Relaxed surfaces of TaBe2 (Fd-3m)

Miller indices refer to the conventional cell with roughly a = 6.5 Å. A slab's termination, or an adsorbate's site, needn't be the most stable one. Unless it was free, the lattice is the bulk crystal's, which may come from another functional.

A (111) slab (16 Be and 8 Ta atoms), relaxed in r2SCAN with the first 8 atoms held:
24
Lattice="4.6024 0 0 -2.3012 3.9858 0 0 0 28.522" pbc="T T F"
Ta -1.151 3.321 12.617
Be 3.452 0.664 13.087
Ta 1.151 1.993 13.556
Be 0 0 14.966
Be 2.301 0 14.966
Be -1.151 1.993 14.966
Ta 1.151 1.993 16.375
Be -1.151 3.321 16.845
Be 1.151 0.685 7.654
Be 0.018 2.647 7.654
Be 2.283 2.647 7.654
Ta 3.452 0.664 8.792
Be 1.151 1.993 9.38
Ta -1.151 3.321 9.769
Be -0.008 1.324 11.22
Be 2.31 1.324 11.22
Be 1.151 3.331 11.22
Ta 3.452 0.664 17.328
Be 1.151 0.647 18.731
Be -0.015 2.666 18.731
Be 2.316 2.666 18.731
Ta 3.452 0.664 20.049
Be 1.151 1.993 20.622
Ta -1.151 3.321 20.978

A (311) slab (24 Be and 12 Ta atoms), relaxed in r2SCAN with the first 12 atoms held:
36
Lattice="4.6024 0 0 -2.3012 7.6321 0 0 0 25.9388" pbc="T T F"
Be 1.151 3.816 11.375
Ta -1.151 7.285 12.111
Be 0 2.081 12.356
Be 2.301 2.081 12.356
Be 1.151 5.898 12.356
Ta -1.151 4.51 12.601
Be 3.452 0.347 13.337
Ta 1.151 3.816 14.073
Be 3.452 2.428 14.319
Be 0 6.244 14.319
Be 2.301 6.244 14.319
Ta 1.151 1.041 14.564
Be 3.452 3.196 7.74
Ta 1.151 6.567 8.243
Be 0 1.459 8.543
Be 2.301 1.459 8.543
Be -1.151 5.213 8.499
Ta 1.151 3.873 8.674
Be -1.151 7.291 9.386
Ta 3.452 3.163 10.162
Be 1.151 1.726 10.409
Be 0.017 5.579 10.372
Be 2.284 5.579 10.372
Ta 3.452 0.321 10.57
Be -1.151 4.499 15.299
Ta 3.452 0.38 16.099
Be -1.151 6.585 16.238
Be -0.014 2.776 16.265
Be 2.315 2.776 16.265
Ta 1.151 5.179 16.55
Be 1.151 1.07 17.267
Ta -1.151 4.394 18.002
Be 1.151 3.143 18.111
Be 0.008 6.912 18.061
Be 2.293 6.912 18.061
Ta 3.452 1.782 18.386

A (100) slab (40 Be and 20 Ta atoms), relaxed in r2SCAN:
60
Lattice="6.5087 0 0 0 6.5087 0 0 0 31.1718" pbc="T T F"
Ta 5.695 0.814 7.685
Be 3.311 0.054 8.429
Be 1.571 1.573 8.429
Be 6.454 3.198 8.43
Be 4.936 4.938 8.43
Ta 4.073 2.437 9.007
Ta 0.809 5.699 9.007
Be 1.61 3.237 9.922
Be 3.271 4.899 9.922
Be 4.9 0.019 9.952
Be 6.49 1.608 9.952
Ta 2.441 0.814 10.693
Ta 5.695 4.068 10.694
Be 4.869 1.639 11.522
Be 3.24 3.268 11.506
Be 1.642 4.868 11.506
Be 0.013 6.497 11.522
Ta 0.814 2.439 12.322
Ta 4.068 5.697 12.322
Be 3.252 1.635 13.14
Be 4.874 3.256 13.14
Be 0.008 4.88 13.14
Be 1.629 6.501 13.14
Ta 5.695 0.814 13.959
Ta 2.441 4.068 13.957
Be 3.253 0.001 14.769
Be 1.629 1.626 14.769
Be 6.507 3.257 14.771
Be 4.883 4.879 14.771
Ta 4.067 2.441 15.586
Ta 0.815 5.695 15.586
Be 4.883 0.002 16.4
Be 6.507 1.625 16.4
Be 1.629 3.256 16.403
Be 3.253 4.88 16.403
Ta 2.441 0.814 17.215
Ta 5.695 4.068 17.213
Be 0.008 0.002 18.032
Be 4.874 1.626 18.032
Be 3.252 3.247 18.032
Be 1.629 4.889 18.032
Ta 0.814 2.443 18.85
Ta 4.068 5.693 18.85
Be 4.869 3.243 19.65
Be 0.013 4.893 19.65
Be 1.642 0.014 19.666
Be 3.24 1.614 19.666
Ta 5.695 0.814 20.478
Ta 2.441 4.068 20.479
Be 1.61 1.644 21.25
Be 6.49 3.273 21.219
Be 4.9 4.863 21.219
Be 3.271 6.492 21.25
Ta 4.073 2.445 22.165
Ta 0.809 5.691 22.165
Be 6.454 1.683 22.742
Be 1.571 3.309 22.742
Be 3.311 4.827 22.742
Be 4.936 6.453 22.742
Ta 5.695 4.068 23.487

A (211) slab (64 Be and 32 Ta atoms), relaxed in r2SCAN:
96
Lattice="4.6024 0 0 0 22.5468 0 0 0 25.5287" pbc="T T F"
Be 2.334 1.949 7.675
Be 4.57 1.949 7.675
Ta 3.452 4.385 8.134
Ta 3.452 15.606 8.22
Ta 3.452 18.186 8.228
Be 3.452 0.09 8.264
Be 1.151 5.622 8.272
Ta 3.452 6.998 8.263
Be 1.151 16.844 8.272
Be 3.452 11.247 8.383
Be 0.013 9.44 8.921
Be 2.288 9.44 8.921
Be 2.31 20.688 8.925
Be 4.594 20.688 8.925
Ta 1.151 0.473 9.351
Ta 1.151 3.328 9.43
Ta 1.151 11.743 9.388
Be 3.452 13.181 9.38
Be 1.151 18.765 9.431
Be 3.452 1.914 9.515
Be 1.151 7.533 9.476
Ta 1.151 14.58 9.528
Be 2.313 5.653 10.149
Be 4.59 5.653 10.149
Be 2.319 16.901 10.147
Be 4.584 16.901 10.147
Ta 3.452 7.973 10.741
Ta 3.452 19.215 10.712
Ta 3.452 22.099 10.723
Be 3.452 3.781 10.792
Be 1.151 9.401 10.809
Ta 3.452 10.867 10.774
Be 3.452 15.035 10.784
Be 1.151 20.639 10.777
Be 0.013 1.882 11.428
Be 2.288 1.882 11.428
Be 0.009 13.152 11.43
Be 2.292 13.152 11.43
Be 1.151 -0.002 12.071
Ta 1.151 4.231 12.108
Be 3.452 5.636 12.146
Ta 1.151 7.047 12.136
Be 1.151 11.282 12.084
Ta 1.151 15.478 12.09
Be 3.452 16.914 12.126
Ta 1.151 18.305 12.116
Be 2.302 9.4 12.775
Be 4.601 9.4 12.775
Be 0.001 20.662 12.753
Be 2.3 20.662 12.753
Ta 3.452 0.469 13.393
Be 1.151 1.88 13.383
Ta 3.452 3.284 13.421
Ta 3.452 11.758 13.413
Be 1.151 13.148 13.403
Ta 3.452 14.585 13.439
Be 3.452 18.78 13.444
Be 3.452 7.518 13.458
Be 2.314 5.634 14.1
Be 4.589 5.634 14.1
Be 2.311 16.911 14.098
Be 4.593 16.911 14.098
Be 1.151 3.734 14.737
Be 1.151 15.028 14.745
Be 3.452 20.662 14.719
Ta 1.151 7.964 14.805
Be 3.452 9.423 14.751
Ta 1.151 10.847 14.816
Ta 1.151 19.196 14.755
Ta 1.151 22.089 14.788
Be 0.012 1.863 15.38
Be 2.289 1.863 15.38
Be 0.018 13.162 15.382
Be 2.283 13.162 15.382
Be 1.151 5.601 16.013
Ta 3.452 15.482 16.001
Ta 3.452 4.188 16.099
Be 3.452 11.298 16.098
Be 1.151 16.881 16.148
Ta 3.452 18.319 16.141
Be 3.452 22.53 16.053
Ta 3.452 7.042 16.178
Be 0.009 9.375 16.603
Be 2.292 9.375 16.603
Be 2.314 20.622 16.607
Be 4.59 20.622 16.607
Be 1.151 18.816 17.145
Ta 1.151 0.518 17.266
Be 3.452 1.893 17.257
Be 1.151 7.426 17.265
Ta 1.151 11.876 17.301
Be 3.452 13.218 17.257
Ta 1.151 14.457 17.309
Ta 1.151 3.13 17.395
Be 0.033 5.567 17.853
Be 2.269 5.567 17.853
